Relaxed surfaces of TlZr3Tc2 (P-3m1)

Miller indices refer to the conventional cell with roughly a = 4.8 Å, c = 6.0 Å. A slab's termination, or an adsorbate's site, needn't be the most stable one. Unless it was free, the lattice is the bulk crystal's, which may come from another functional.

A (0001) slab (8 Tc, 4 Tl and 12 Zr atoms), relaxed in r2SCAN:
24
Lattice="4.7495 0 0 0 8.2263 0 0 0 26.8144" pbc="T T F"
Tl 0 8.199 7.42
Zr 2.375 1.496 8.728
Zr 0 5.387 8.732
Tc 0 2.737 9.636
Tc 2.375 6.864 9.565
Zr 2.375 4.131 10.414
Zr 0 8.214 10.419
Tc 2.375 1.372 11.435
Tc 0 5.485 11.407
Zr 2.375 6.862 12.215
Zr 0 2.735 12.267
Tl 2.375 4.138 13.4
Tl 0 8.202 13.415
Zr 2.375 1.378 14.547
Zr 0 5.477 14.6
Tc 0 2.741 15.379
Tc 2.375 6.854 15.408
Zr 2.375 4.126 16.395
Zr 0 8.208 16.4
Tc 2.375 1.376 17.179
Tc 0 5.475 17.249
Zr 0 2.618 18.086
Zr 2.375 6.952 18.082
Tl 2.375 4.141 19.395

A (0001) slab with F added as an adsorbate (1 F, 16 Tc, 8 Tl and 24 Zr atoms), relaxed in r2SCAN with the first 26 atoms held:
49
Lattice="4.7495 8.2263 0 -4.7495 8.2263 0 0 0 26.8144" pbc="T T F"
Tl 0 8.199 6.17
Tl 0 16.425 6.17
Zr 0 5.387 7.482
Zr -2.375 9.722 7.478
Zr 2.375 9.722 7.478
Zr 0 13.614 7.482
Tc -2.375 6.864 8.315
Tc 2.375 6.864 8.315
Tc 0 2.737 8.386
Tc 0 10.963 8.386
Zr -2.375 4.131 9.164
Zr 2.375 4.131 9.164
Zr 0 8.214 9.169
Zr 0 16.44 9.169
Tc 0 5.485 10.157
Tc -2.375 9.598 10.185
Tc 2.375 9.598 10.185
Tc 0 13.712 10.157
Zr 0 2.735 11.017
Zr -2.375 6.862 10.965
Zr 2.375 6.862 10.965
Zr 0 10.961 11.017
Tl -2.375 4.138 12.15
Tl 2.375 4.138 12.15
Tl 0 8.202 12.165
Tl 0 16.428 12.165
Zr -2.375 9.611 13.304
Zr 2.375 9.597 13.294
Zr 0.011 5.48 13.354
Zr -0.011 13.706 13.354
Tc 0.003 2.748 14.121
Tc 2.375 6.858 14.075
Tc -0.003 10.975 14.121
Tc -2.375 6.86 14.15
Zr -2.375 4.136 15.135
Zr 0.025 8.193 15.147
Zr 4.724 8.193 15.147
Zr 2.375 4.184 15.176
Tc -2.375 9.602 15.905
Tc 2.375 9.621 15.915
Tc -0.015 5.484 16.005
Tc 0.014 13.71 16.005
Zr 0.004 2.613 16.82
Zr -2.375 6.97 16.818
Zr -0.004 10.839 16.82
Zr 2.374 7.025 17.049
Tl -2.375 4.14 18.127
Tl -2.375 12.257 18.214
F 2.372 7.099 18.986

A (0001) slab with F added as an adsorbate (1 F, 16 Tc, 8 Tl and 24 Zr atoms), relaxed in r2SCAN with the first 26 atoms held:
49
Lattice="4.7495 8.2263 0 -4.7495 8.2263 0 0 0 26.8144" pbc="T T F"
Tl 0 8.199 6.17
Tl 0 16.425 6.17
Zr 0 5.387 7.482
Zr -2.375 9.722 7.478
Zr 2.375 9.722 7.478
Zr 0 13.614 7.482
Tc -2.375 6.864 8.315
Tc 2.375 6.864 8.315
Tc 0 2.737 8.386
Tc 0 10.963 8.386
Zr -2.375 4.131 9.164
Zr 2.375 4.131 9.164
Zr 0 8.214 9.169
Zr 0 16.44 9.169
Tc 0 5.485 10.157
Tc -2.375 9.598 10.185
Tc 2.375 9.598 10.185
Tc 0 13.712 10.157
Zr 0 2.735 11.017
Zr -2.375 6.862 10.965
Zr 2.375 6.862 10.965
Zr 0 10.961 11.017
Tl -2.375 4.138 12.15
Tl 2.375 4.138 12.15
Tl 0 8.202 12.165
Tl 0 16.428 12.165
Zr -0.002 5.476 13.339
Zr -2.383 9.604 13.287
Zr 2.367 9.615 13.301
Zr -0.006 13.711 13.338
Tc -0.014 10.983 14.083
Tc -0.015 2.741 14.151
Tc -2.37 6.867 14.151
Tc 2.373 6.864 14.181
Zr 2.367 4.122 15.132
Zr 0 8.225 15.14
Zr 2.356 12.37 15.145
Zr -4.708 8.186 15.196
Tc -2.369 9.606 15.914
Tc 2.195 9.716 15.918
Tc 0.011 5.471 16.006
Tc 0.003 13.707 15.98
Zr 0.01 2.657 16.843
Zr 2.367 6.897 16.818
Zr -2.294 6.953 16.837
Zr -0.012 10.868 16.833
F 3.747 8.814 17.231
Tl -2.396 4.15 18.166
Tl 2.365 4.125 18.162
